Relaxed crystal structures

MnRuAs2 (Pmc21), relaxed in r2SCAN:
{"group": "Pmc2_1", "cell": {"a": 3.607, "b": 6.13, "c": 5.647}, "sites": [["Ru", "2a", 0, 0.9467, 0.005], ["As", "2a", 0, 0.3296, 0.1937], ["Mn", "2b", 0.5, 0.5537, 0.9925], ["As", "2b", 0.5, 0.16, 0.7965]]}

MnRuGe (P-62m), relaxed in r2SCAN:
{"group": "P-62m", "cell": {"a": 6.818, "c": 3.222}, "sites": [["Mn", "3f", 0.3931, 0, 0], ["Ru", "3g", 0.7298, 0, 0.5], ["Ge", "1a", 0, 0, 0], ["Ge", "2d", "1/3", "2/3", 0.5]]}
